Relaxed structures from a DFT study of Al at the Σ5 (001) twist grain boundary in bcc Mo

They can include metastable forms and reference structures, such as a clean host or a free molecule. Learned potentials proposed many of the starting structures, and made any amorphous part.

A bicrystal and its third vector (AlMo163), relaxed in r2SCAN:
164
Lattice="9.9636 0 0.0008 0 9.9636 0.0078 -1.9822 2.0047 26.1915" pbc="T T T"
Mo 5.398 1.91 0
Mo 3.564 5.062 0.003
Mo 2.546 2.245 0.391
Mo 6.419 4.727 0.389
Mo 7.531 7.226 0.392
Mo 1.43 9.712 0.401
Mo 3.639 0.346 1.725
Mo 0.342 1.649 1.728
Mo 8.622 5.325 1.723
Mo 5.331 6.626 1.737
Mo 7.365 2.423 1.922
Mo 4.48 3.486 1.944
Mo 1.598 4.552 1.921
Mo 2.384 7.407 1.924
Mo 9.463 8.468 1.947
Mo 6.58 9.532 1.929
Mo 8.488 0.494 3.417
Mo 5.457 1.495 3.414
Mo 2.485 2.452 3.398
Mo 9.466 3.485 3.413
Mo 6.481 4.518 3.395
Mo 3.507 5.476 3.415
Mo 0.476 6.478 3.413
Mo 7.467 7.435 3.403
Mo 4.483 8.467 3.413
Mo 1.498 9.499 3.408
Mo 3.487 0.488 4.943
Mo 0.493 1.504 4.941
Mo 8.471 5.47 4.942
Mo 5.475 6.485 4.949
Mo 7.467 2.488 4.983
Mo 4.484 3.486 4.995
Mo 1.499 4.481 4.991
Mo 2.487 7.47 4.986
Mo 9.467 8.468 5.002
Mo 6.48 9.462 5
Mo 2.489 2.488 6.545
Mo 6.475 4.488 6.535
Mo 5.477 1.495 6.556
Mo -0.496 3.486 6.552
Mo 3.488 5.478 6.56
Mo 0.494 6.476 6.555
Mo 7.471 7.475 6.556
Mo 4.483 8.469 6.55
Mo 1.489 9.465 6.555
Mo 8.471 10.457 6.565
Mo 0.496 1.498 8.105
Mo 7.468 2.486 8.109
Mo 4.48 3.476 8.14
Mo 1.493 4.489 8.145
Mo 8.464 5.478 8.104
Mo 5.479 6.472 8.09
Mo 2.493 7.472 8.121
Mo 3.481 10.46 8.114
Mo -0.491 8.459 8.157
Mo 6.479 9.467 8.154
Mo 5.473 1.495 9.693
Mo 2.486 2.513 9.685
Mo -0.474 3.48 9.691
Mo 6.465 4.481 9.667
Mo 3.486 5.438 9.71
Mo 0.489 6.469 9.698
Mo 7.477 7.51 9.701
Mo 4.509 8.47 9.688
Mo 1.474 9.462 9.701
Mo 8.462 10.426 9.707
Mo 5.48 6.474 11.139
Mo 0.509 1.502 11.181
Mo 7.564 2.552 11.174
Mo 8.369 5.412 11.17
Mo 2.608 7.517 11.19
Mo 3.389 10.397 11.194
Mo 4.611 3.358 11.319
Mo 1.384 4.632 11.354
Mo -0.354 8.333 11.373
Mo 6.328 9.617 11.377
Mo 2.43 2.746 12.706
Al 3.591 5.281 12.706
Mo 7.42 7.727 12.713
Mo 8.515 10.246 12.717
Mo -0.48 3.15 13.043
Mo 6.417 4.912 13.043
Mo 4.579 7.977 13.141
Mo 1.456 9.869 13.094
Mo 6.701 2.096 13.502
Mo -0.731 5.947 13.478
Mo 1.759 7.063 13.493
Mo 4.264 10.921 13.497
Mo 4.787 3.24 14.782
Mo 1.165 4.859 14.809
Mo -0.137 8.153 14.823
Mo 6.149 9.81 14.809
Mo 1.929 1.913 14.999
Mo 7.97 4.024 15.033
Mo 6.93 6.912 15.03
Mo 3.004 9.004 15.042
Mo -0.928 11.101 15.023
Mo 4.053 6.124 15.078
Mo 6.937 2.025 16.472
Mo 0.003 3.048 16.497
Mo 2.992 4.021 16.517
Mo 5.988 5.003 16.513
Mo -0.945 6.019 16.486
Mo 1.969 7.004 16.503
Mo 4.983 8.023 16.526
Mo 7.975 9.002 16.511
Mo 1.005 9.981 16.513
Mo 4.035 11.004 16.484
Mo 4.979 3.035 18.026
Mo 1.012 5.018 18.042
Mo -0.001 8.014 18.036
Mo 5.998 10.007 18.039
Mo 2.002 2.027 18.077
Mo 7.98 4.022 18.09
Mo 3.994 6.024 18.096
Mo 6.983 7.008 18.093
Mo 2.998 9.007 18.1
Mo -0.988 11.004 18.081
Mo 6.978 2.033 19.625
Mo 0.006 3.029 19.638
Mo 2.997 4.022 19.643
Mo -0.988 6.017 19.64
Mo 1.997 7.017 19.639
Mo 7.98 9.005 19.64
Mo 3.993 11 19.645
Mo 5.989 5.017 19.652
Mo 4.991 8.014 19.654
Mo 1.007 10.001 19.656
Mo 1.993 2.031 21.242
Mo 4.989 3.029 21.186
Mo 7.99 4.02 21.247
Mo 1.004 5.025 21.197
Mo 3.994 6.014 21.211
Mo 6.975 7.014 21.246
Mo 0.008 8.012 21.191
Mo 5.984 10.007 21.203
Mo -0.99 10.995 21.198
Mo 3.006 9.003 21.254
Mo 6.978 2.049 22.769
Mo 0.006 3.026 22.779
Mo 2.999 3.999 22.78
Mo 6.022 5.022 22.793
Mo -1.025 6.011 22.789
Mo 1.997 7.032 22.777
Mo 4.989 8.009 22.783
Mo 7.982 8.983 22.778
Mo 1.039 10.005 22.799
Mo 3.956 10.993 22.797
Mo 4.991 3.023 24.244
Mo 0.008 8.006 24.245
Mo 1.071 5.122 24.267
Mo 3.927 5.909 24.269
Mo 6.053 10.105 24.275
Mo -1.053 10.893 24.264
Mo 1.85 2.181 24.465
Mo -1.832 3.869 24.46
Mo 6.833 7.162 24.465
Mo 3.148 8.855 24.468
Mo 6.231 4.957 25.799
Mo -1.232 6.072 25.798
Mo 1.249 9.94 25.808
Mo 3.748 11.053 25.809
Mo 6.569 2.076 26.18
Mo -1.568 8.904 26.189

A bicrystal and its third vector (Mo164), relaxed in r2SCAN:
164
Lattice="9.9636 0 0.0008 0 9.9636 -0.0008 -1.9821 1.9821 26.1949" pbc="T T T"
Mo 8.544 0.079 0
Mo 5.397 1.914 0
Mo 3.562 5.061 -0.001
Mo 0.416 6.896 -0.001
Mo 2.547 2.245 0.39
Mo 6.416 4.727 0.391
Mo 7.529 7.226 0.39
Mo 1.434 9.709 0.39
Mo 3.639 0.346 1.725
Mo 0.347 1.645 1.73
Mo 8.621 5.328 1.725
Mo 5.329 6.627 1.73
Mo 7.368 2.424 1.923
Mo 4.481 3.486 1.946
Mo 1.599 4.55 1.921
Mo 2.386 7.406 1.922
Mo 9.463 8.468 1.946
Mo 6.581 9.531 1.921
Mo 8.489 0.494 3.417
Mo 5.459 1.496 3.411
Mo 2.487 2.452 3.4
Mo 9.466 3.485 3.409
Mo 6.481 4.518 3.398
Mo 3.507 5.476 3.416
Mo 0.477 6.478 3.411
Mo 7.469 7.434 3.4
Mo 4.485 8.467 3.408
Mo 1.499 9.5 3.397
Mo 3.489 0.489 4.945
Mo 0.496 1.504 4.942
Mo 8.471 5.471 4.945
Mo 5.477 6.486 4.942
Mo 7.47 2.489 4.986
Mo 4.486 3.486 5.001
Mo 1.499 4.481 4.993
Mo 2.489 7.471 4.986
Mo 9.468 8.468 5.001
Mo 6.481 9.463 4.993
Mo 2.492 2.49 6.549
Mo -0.495 3.487 6.546
Mo 6.474 4.485 6.54
Mo 7.474 7.472 6.549
Mo 4.487 8.468 6.546
Mo 1.493 9.467 6.539
Mo 5.479 1.493 6.551
Mo 3.491 5.476 6.557
Mo 0.497 6.475 6.55
Mo 8.473 10.458 6.557
Mo 0.498 1.494 8.097
Mo 7.477 2.491 8.111
Mo 8.466 5.48 8.104
Mo 5.48 6.476 8.097
Mo 2.495 7.473 8.111
Mo 3.485 10.462 8.103
Mo 4.488 3.476 8.155
Mo 1.495 4.491 8.152
Mo -0.494 8.458 8.154
Mo 6.477 9.472 8.152
Mo 5.481 1.495 9.689
Mo 2.497 2.528 9.698
Mo -0.475 3.484 9.685
Mo 6.458 4.486 9.681
Mo 3.485 5.444 9.699
Mo 0.499 6.477 9.688
Mo 7.479 7.51 9.698
Mo 4.507 8.466 9.685
Mo 1.476 9.468 9.68
Mo 8.467 10.426 9.699
Mo 0.502 1.493 11.151
Mo 7.58 2.556 11.175
Mo 8.367 5.412 11.175
Mo 5.484 6.475 11.151
Mo 2.598 7.538 11.174
Mo 3.385 10.394 11.175
Mo 4.637 3.334 11.367
Mo 1.345 4.633 11.372
Mo -0.345 8.316 11.366
Mo 6.327 9.615 11.372
Mo 2.436 2.735 12.708
Mo 3.549 5.234 12.706
Mo 7.418 7.717 12.708
Mo 8.531 10.216 12.706
Mo -0.414 3.065 13.097
Mo 6.404 4.901 13.098
Mo 4.568 8.047 13.097
Mo 1.422 9.883 13.097
Mo 6.737 2.047 13.489
Mo -0.744 5.915 13.486
Mo 1.755 7.028 13.488
Mo 4.238 10.897 13.486
Mo 4.837 3.134 14.828
Mo 1.155 4.824 14.822
Mo -0.145 8.116 14.827
Mo 6.136 9.806 14.822
Mo 1.933 1.882 15.02
Mo 7.978 3.981 15.044
Mo 4.059 6.077 15.021
Mo 6.915 6.864 15.02
Mo 2.996 8.963 15.043
Mo -0.923 11.059 15.02
Mo 6.947 1.982 16.496
Mo 0.005 3.004 16.508
Mo 2.998 3.978 16.506
Mo 5.989 4.955 16.515
Mo -0.951 5.976 16.496
Mo 1.965 6.964 16.495
Mo 4.987 7.986 16.508
Mo 7.98 8.96 16.506
Mo 1.007 9.937 16.514
Mo 4.031 10.958 16.496
Mo 4.979 2.985 18.041
Mo 1.012 4.974 18.042
Mo -0.003 7.967 18.04
Mo 5.993 9.956 18.042
Mo 2.002 1.982 18.091
Mo 7.979 3.977 18.099
Mo 3.994 5.974 18.084
Mo 6.983 6.964 18.091
Mo 2.997 8.959 18.098
Mo -0.988 10.956 18.083
Mo 6.979 1.988 19.638
Mo 0.008 2.984 19.648
Mo 2.996 3.976 19.644
Mo -0.989 5.971 19.646
Mo 1.997 6.97 19.637
Mo 4.989 7.966 19.648
Mo 7.978 8.958 19.644
Mo 3.993 10.953 19.646
Mo 5.988 4.972 19.655
Mo 1.006 9.953 19.654
Mo 4.989 2.983 21.194
Mo 1.002 4.978 21.201
Mo 3.992 5.967 21.209
Mo 0.007 7.965 21.193
Mo 5.984 9.96 21.201
Mo -0.99 10.949 21.208
Mo 1.992 1.986 21.25
Mo 7.989 3.974 21.252
Mo 6.974 6.968 21.25
Mo 3.007 8.956 21.251
Mo 6.978 2.005 22.778
Mo 0.006 2.982 22.787
Mo 2.999 3.956 22.784
Mo 6.021 4.978 22.797
Mo -1.027 5.966 22.795
Mo 1.997 6.986 22.777
Mo 4.988 7.963 22.787
Mo 7.981 8.938 22.784
Mo 1.039 9.96 22.796
Mo 3.955 10.948 22.795
Mo 4.989 2.978 24.249
Mo 0.007 7.96 24.248
Mo 1.071 5.078 24.272
Mo 3.927 5.865 24.272
Mo 6.052 10.06 24.272
Mo -1.055 10.846 24.271
Mo 1.849 2.136 24.47
Mo -1.834 3.826 24.464
Mo 6.831 7.118 24.47
Mo 3.148 8.808 24.464
Mo 6.23 4.913 25.804
Mo -1.234 6.026 25.805
Mo 1.248 9.895 25.803
Mo 3.747 11.008 25.805

A bicrystal and its third vector (Mo82), relaxed in r2SCAN:
82
Lattice="4.9818 -4.9818 0.0004 4.9818 4.9818 0 -1.9831 1.9831 26.1908" pbc="T T T"
Mo 8.545 0.08 0
Mo 5.396 1.913 0
Mo 1.436 -0.254 0.388
Mo 2.548 2.246 0.389
Mo 5.33 -3.337 1.73
Mo 3.636 0.35 1.727
Mo 6.584 -0.431 1.921
Mo 7.366 2.425 1.924
Mo 4.483 3.488 1.946
Mo 4.484 -1.496 3.407
Mo 1.5 -0.463 3.398
Mo 8.491 0.495 3.417
Mo 5.458 1.496 3.411
Mo 2.486 2.454 3.399
Mo 5.478 -3.477 4.942
Mo 3.489 0.49 4.946
Mo 6.481 -0.5 4.992
Mo 7.469 2.49 4.985
Mo 4.485 3.487 5.001
Mo 4.487 -1.495 6.545
Mo 1.492 -0.497 6.539
Mo 2.491 2.49 6.548
Mo 8.473 0.496 6.557
Mo 5.478 1.494 6.55
Mo 2.495 -2.492 8.11
Mo 6.476 -0.491 8.15
Mo 3.484 0.499 8.104
Mo 0.498 1.494 8.095
Mo 4.487 3.476 8.154
Mo 4.507 -1.497 9.685
Mo 1.474 -0.496 9.679
Mo 8.465 0.462 9.698
Mo 5.48 1.495 9.688
Mo 2.497 2.527 9.697
Mo 0.5 1.492 11.149
Mo 2.598 -2.426 11.172
Mo 3.381 0.43 11.174
Mo 6.328 -0.351 11.368
Mo 4.634 3.336 11.365
Mo 2.435 2.734 12.706
Mo 3.547 5.235 12.707
Mo 4.569 -1.914 13.095
Mo 1.42 -0.081 13.095
Mo 4.235 0.934 13.485
Mo 6.736 2.046 13.484
Mo 6.132 -0.154 14.823
Mo 4.837 3.133 14.826
Mo 2.993 -1.001 15.042
Mo -0.925 1.097 15.019
Mo 1.931 1.88 15.017
Mo 4.986 -1.976 16.506
Mo 1.005 -0.027 16.512
Mo 4.028 0.996 16.494
Mo 6.945 1.982 16.493
Mo 2.996 3.979 16.503
Mo 5.992 -0.007 18.041
Mo 4.977 2.986 18.037
Mo 2.994 -1.003 18.096
Mo -0.991 0.994 18.081
Mo 2 1.983 18.087
Mo 4.988 -1.996 19.646
Mo 3.991 0.99 19.643
Mo 6.979 1.99 19.634
Mo 2.995 3.977 19.641
Mo 1.004 -0.009 19.652
Mo 3.006 -1.005 21.249
Mo 5.983 -0.002 21.199
Mo 1.991 1.988 21.245
Mo 4.988 2.984 21.19
Mo 3.991 5.968 21.206
Mo 1.038 -0.001 22.793
Mo 3.955 0.985 22.792
Mo 6.977 2.008 22.774
Mo 0.005 2.983 22.784
Mo 2.997 3.957 22.78
Mo 4.989 2.982 24.244
Mo 6.052 0.101 24.27
Mo 3.926 5.865 24.267
Mo 3.146 -1.153 24.461
Mo 1.851 2.135 24.464
Mo 1.247 -0.065 25.803
Mo 3.747 1.047 25.802
